Relaxed structures: Fm-3m Pd(111) on P63/mmc Ru(0001)

1 cell of Pd(111) on 1 of Ru(0001), with [01-1] along [11-20]; the film is strained by −2.1% and −2.1% in the plane and +2.2% along its normal. The learned potential PET-MAD placed the film on the substrate, for up to three pairs of terminations. DFT then relaxed up to 6 Å on each side of the interface, with the rest of the substrate held and the rest of the film rigid, and the same atoms of each slab alone.

The interface (Pd6Ru6), relaxed in r2SCAN+rVV10:
12
Lattice="2.6992 0 0 -1.3496 2.3375 0 0 0 38.4" pbc="T T F"
Ru 0.001 1.557 7.104
Ru 1.35 0.779 9.156
Ru -0.001 1.557 11.308
Ru 1.336 0.786 13.442
Ru 0 1.558 15.564
Ru 1.35 0.778 17.623
Pd -0.006 1.562 19.844
Pd 0.004 0 22.147
Pd 1.354 0.78 24.447
Pd -0.012 1.569 26.739
Pd 2.691 0.01 29.014
Pd 1.339 0.792 31.319

The strained slab of Fm-3m Pd(111) alone (Pd6), relaxed in r2SCAN+rVV10:
6
Lattice="2.6992 0 0 -1.3496 2.3375 0 0 0 25.6" pbc="T T F"
Pd 0 1.565 7.081
Pd -0.002 0.006 9.386
Pd 1.347 0.786 11.663
Pd -0.002 1.565 13.939
Pd 0.002 0.006 16.215
Pd 1.35 0.788 18.519
